Relaxed structures: Fm-3m Al(111) on R-3m RbNdS2(0001)

9 cells of Al(111) on 4 of RbNdS2(0001), with [01-1] along [1-210]; the film is strained by −0.5% and −0.5% in the plane and +0.6% along its normal. The learned potential PET-MAD placed the film on the substrate, for up to three pairs of terminations. DFT then relaxed up to 6 Å on each side of the interface, with the rest of the substrate held and the rest of the film rigid, and the same atoms of each slab alone.

The interface (Al54Nd12Rb12S24), relaxed in r2SCAN+rVV10:
102
Lattice="-8.3916 0 0 4.1958 -7.2673 0 0 0 51.2" pbc="T T F"
Rb -2.129 -3.65 6.802
Rb -4.227 -0.017 6.802
S -0.029 -4.859 8.792
S -4.182 -4.834 8.841
S -6.28 -1.2 8.841
S -2.127 -1.225 8.792
Nd 2.108 -6.048 10.346
Nd 0.011 -2.414 10.346
Nd -2.118 -6.064 10.419
Nd -4.216 -2.43 10.419
S 0.018 -7.253 11.96
S -2.08 -3.62 11.96
S 2.074 -3.645 11.958
S -0.024 -0.011 11.958
Rb -4.196 -4.845 14.215
Rb 0 -4.845 14.215
Rb -6.294 -1.211 14.215
Rb -2.098 -1.211 14.215
S -2.098 -6.056 16.508
S 2.098 -6.056 16.508
S -4.196 -2.422 16.508
S 0 -2.422 16.508
Nd -2.098 -3.634 18.034
Nd 2.098 -3.634 18.034
Nd -4.196 0 18.034
Nd 0 0 18.034
S -4.196 -4.845 19.559
S 0 -4.845 19.559
S -6.294 -1.211 19.559
S -2.098 -1.211 19.559
Rb -2.098 -6.056 21.852
Rb 2.098 -6.056 21.852
Rb -4.196 -2.422 21.852
Rb 0 -2.422 21.852
S -4.178 -7.254 24.139
S -6.275 -3.622 24.139
S -2.121 -3.645 24.127
S -4.219 -0.012 24.126
Nd 0.011 -4.837 25.642
Nd -2.088 -1.202 25.643
Nd -4.218 -4.854 25.711
Nd -6.318 -1.222 25.713
S 2.071 -6.07 27.152
S -2.078 -6.047 27.19
S -4.182 -2.404 27.191
S -0.032 -2.439 27.151
Rb 0.023 -7.248 29.25
Rb -2.116 -3.64 29.223
Al -5.116 -5.345 32.791
Al -2.315 -5.344 32.825
Al 0.481 -5.338 32.818
Al -6.505 -2.918 32.819
Al -3.714 -2.919 32.826
Al -0.907 -2.913 32.84
Al -7.906 -0.492 32.819
Al -2.313 -0.499 32.822
Al -5.119 -0.5 32.864
Al -3.747 -6.137 35.167
Al -0.945 -6.136 35.175
Al 1.853 -6.139 35.165
Al -5.141 -3.72 35.167
Al -2.344 -3.716 35.172
Al 0.455 -3.718 35.172
Al -6.544 -1.296 35.178
Al -3.739 -1.296 35.176
Al -0.945 -1.293 35.172
Al -2.387 -6.921 37.467
Al 0.41 -6.921 37.467
Al 3.207 -6.921 37.467
Al -3.786 -4.499 37.467
Al -0.989 -4.499 37.467
Al 1.809 -4.499 37.467
Al -5.184 -2.076 37.467
Al -2.387 -2.076 37.467
Al 0.41 -2.076 37.467
Al -5.184 -5.306 39.778
Al -2.387 -5.306 39.778
Al 0.41 -5.306 39.778
Al -6.583 -2.884 39.778
Al -3.786 -2.884 39.778
Al -0.989 -2.884 39.778
Al -7.982 -0.461 39.778
Al -5.184 -0.461 39.778
Al -2.387 -0.461 39.778
Al -3.784 -6.112 42.084
Al -0.986 -6.112 42.084
Al 1.811 -6.112 42.084
Al -5.182 -3.689 42.084
Al -2.385 -3.689 42.084
Al 0.412 -3.689 42.084
Al -6.581 -1.267 42.084
Al -3.784 -1.267 42.084
Al -0.986 -1.267 42.084
Al -2.388 -6.919 44.411
Al 0.409 -6.919 44.411
Al 3.206 -6.919 44.411
Al -3.787 -4.496 44.411
Al -0.989 -4.496 44.411
Al 1.808 -4.496 44.411
Al -5.185 -2.074 44.411
Al -2.388 -2.074 44.411
Al 0.409 -2.074 44.411

The strained slab of Fm-3m Al(111) alone (Al54), relaxed in r2SCAN+rVV10:
54
Lattice="-8.3916 0 0 4.1958 -7.2673 0 0 0 25.6" pbc="T T F"
Al -5.101 -5.359 6.995
Al -2.304 -5.359 6.995
Al 0.493 -5.359 6.995
Al -6.5 -2.936 6.995
Al -3.703 -2.936 6.995
Al -0.905 -2.936 6.995
Al -7.899 -0.514 6.995
Al -5.101 -0.514 6.995
Al -2.304 -0.514 6.995
Al -3.715 -6.159 9.345
Al -0.918 -6.159 9.345
Al 1.88 -6.159 9.345
Al -5.113 -3.737 9.345
Al -2.316 -3.737 9.345
Al 0.481 -3.737 9.345
Al -6.512 -1.314 9.345
Al -3.715 -1.314 9.345
Al -0.918 -1.314 9.345
Al -2.338 -6.955 11.645
Al 0.459 -6.955 11.645
Al 3.256 -6.955 11.645
Al -3.737 -4.532 11.645
Al -0.94 -4.532 11.645
Al 1.857 -4.532 11.645
Al -5.136 -2.11 11.645
Al -2.338 -2.11 11.645
Al 0.459 -2.11 11.645
Al -5.136 -5.34 13.955
Al -2.338 -5.34 13.955
Al 0.459 -5.34 13.955
Al -6.534 -2.917 13.955
Al -3.737 -2.917 13.955
Al -0.94 -2.917 13.955
Al -7.933 -0.495 13.955
Al -5.136 -0.495 13.955
Al -2.338 -0.495 13.955
Al -3.735 -6.145 16.261
Al -0.937 -6.145 16.261
Al 1.86 -6.145 16.261
Al -5.133 -3.723 16.261
Al -2.336 -3.723 16.261
Al 0.461 -3.723 16.261
Al -6.532 -1.3 16.261
Al -3.735 -1.3 16.261
Al -0.937 -1.3 16.261
Al -2.339 -6.952 18.588
Al 0.458 -6.952 18.588
Al 3.255 -6.952 18.588
Al -3.738 -4.53 18.588
Al -0.941 -4.53 18.588
Al 1.857 -4.53 18.588
Al -5.136 -2.107 18.588
Al -2.339 -2.107 18.588
Al 0.458 -2.107 18.588
